Relaxed crystal structures

WNiSiP (P63mc), relaxed in PBE:
{"group": "P6_3mc", "cell": {"a": 3.353, "c": 11.331}, "sites": [["Ni", "2a", 0, 0, 0], ["W", "2a", 0, 0, 0.2557], ["Si", "2b", "1/3", "2/3", 0.1107], ["P", "2b", "1/3", "2/3", 0.3928]]}

Hf2NiSi (Amm2), relaxed in r2SCAN:
{"group": "Amm2", "cell": {"a": 3.728, "b": 3.649, "c": 9.869}, "sites": [["Hf", "2a", 0, 0, 0.14], ["Hf", "2b", 0.5, 0, 0.8475], ["Ni", "2a", 0, 0, 0.4201], ["Si", "2b", 0.5, 0, 0.5665]]}

WNi3Si4 (R3), relaxed in r2SCAN:
{"group": "R3", "cell": {"a": 6.463, "c": 8.045}, "sites": [["W", "3a", 0, 0, 0.14], ["Ni", "9b", 0.3585, 0.4416, 0.2871], ["Si", "3a", 0, 0, 0.8377], ["Si", "9b", 0.9625, 0.2241, 0.3872]]}

ScTaNi2Si2 (Pmn21), relaxed in r2SCAN:
{"group": "Pmn2_1", "cell": {"a": 3.708, "b": 6.292, "c": 7.119}, "sites": [["Ta", "2a", 0, 0.7731, 0.18], ["Sc", "2a", 0, 0.2676, 0.312], ["Ni", "2a", 0, 0.8852, 0.5591], ["Ni", "2a", 0, 0.3944, 0.936], ["Si", "2a", 0, 0.5131, 0.6155], ["Si", "2a", 0, 0.0264, 0.8819]]}

Ta3Cr2NiSi3 (Amm2), relaxed in PBE:
{"group": "Amm2", "cell": {"a": 3.421, "b": 11.311, "c": 6.466}, "sites": [["Ta", "2b", 0.5, 0, 0.585], ["Ta", "4e", 0.5, 0.2909, 0.6817], ["Ni", "2a", 0, 0, 0.2338], ["Cr", "4d", 0, 0.1254, 0.8549], ["Si", "2b", 0.5, 0, -0.0019], ["Si", "4d", 0, 0.3366, -0.0245]]}

Hf3W2NiSi3 (Amm2), relaxed in r2SCAN:
{"group": "Amm2", "cell": {"a": 3.528, "b": 11.955, "c": 6.726}, "sites": [["Hf", "2b", 0.5, 0, 0.615], ["Hf", "4e", 0.5, 0.291, 0.7101], ["Ni", "2a", 0, 0, 0.2701], ["W", "4d", 0, 0.1236, 0.8936], ["Si", "2b", 0.5, 0, 0.0447], ["Si", "4d", 0, 0.3379, 1.007]]}

Zr3W2NiSi3 (Amm2), relaxed in r2SCAN:
{"group": "Amm2", "cell": {"a": 3.569, "b": 12.031, "c": 6.776}, "sites": [["Zr", "2b", 0.5, 0, 0.615], ["Zr", "4e", 0.5, 0.2919, 0.7135], ["Ni", "2a", 0, 0, 0.269], ["W", "4d", 0, 0.1226, 0.8959], ["Si", "2b", 0.5, 0, 0.0447], ["Si", "4d", 0, 0.3369, 0.0109]]}

Ti3W2NiSi3 (Amm2), relaxed in PBE:
{"group": "Amm2", "cell": {"a": 3.382, "b": 11.73, "c": 6.6}, "sites": [["Ti", "2b", 0.5, 0, 0.615], ["Ti", "4e", 0.5, 0.2878, 0.6947], ["Ni", "2a", 0, 0, 0.2684], ["W", "4d", 0, 0.1269, 0.8805], ["Si", "2b", 0.5, 0, 0.0405], ["Si", "4d", 0, 0.3406, -0.0077]]}

Ti3W2NiSi3 (Amm2), relaxed in r2SCAN:
{"group": "Amm2", "cell": {"a": 3.369, "b": 11.674, "c": 6.559}, "sites": [["Ti", "2b", 0.5, 0, 0.615], ["Ti", "4e", 0.5, 0.2874, 0.6936], ["Ni", "2a", 0, 0, 0.2669], ["W", "4d", 0, 0.127, 0.8806], ["Si", "2b", 0.5, 0, 0.0403], ["Si", "4d", 0, 0.3412, 0.9909]]}

Ta3W2NiSi3 (Amm2), relaxed in PBE:
{"group": "Amm2", "cell": {"a": 3.44, "b": 11.792, "c": 6.636}, "sites": [["Ta", "2b", 0.5, 0, 0.615], ["Ta", "4e", 0.5, 0.2896, 0.7039], ["Ni", "2a", 0, 0, 0.2702], ["W", "4d", 0, 0.1257, 0.8825], ["Si", "2b", 0.5, 0, 0.0454], ["Si", "4d", 0, 0.3399, 0.9966]]}

Hf2W3NiSi3 (Amm2), relaxed in r2SCAN:
{"group": "Amm2", "cell": {"a": 3.41, "b": 11.743, "c": 6.797}, "sites": [["W", "2b", 0.5, 0, 0.615], ["Hf", "4e", 0.5, 0.2901, 0.6939], ["Ni", "2a", 0, 0, 0.2611], ["W", "4d", 0, 0.125, 0.8734], ["Si", "2b", 0.5, 0, 0.0312], ["Si", "4d", 0, 0.3462, 0.9919]]}

Sc3W2NiSi3 (Amm2), relaxed in PBE:
{"group": "Amm2", "cell": {"a": 3.683, "b": 11.774, "c": 6.789}, "sites": [["Sc", "2b", 0.5, 0, 0.615], ["Sc", "4e", 0.5, 0.2924, 0.7269], ["Ni", "2a", 0, 0, 0.288], ["W", "4d", 0, 0.1151, 0.902], ["Si", "2b", 0.5, 0, 0.0646], ["Si", "4d", 0, 0.333, 0.0246]]}

Ta3W2NiSi3 (Amm2), relaxed in r2SCAN:
{"group": "Amm2", "cell": {"a": 3.426, "b": 11.719, "c": 6.588}, "sites": [["Ta", "2b", 0.5, 0, 0.615], ["Ta", "4e", 0.5, 0.2895, 0.7048], ["Ni", "2a", 0, 0, 0.2701], ["W", "4d", 0, 0.1257, 0.8836], ["Si", "2b", 0.5, 0, 0.0465], ["Si", "4d", 0, 0.3402, 0.9969]]}
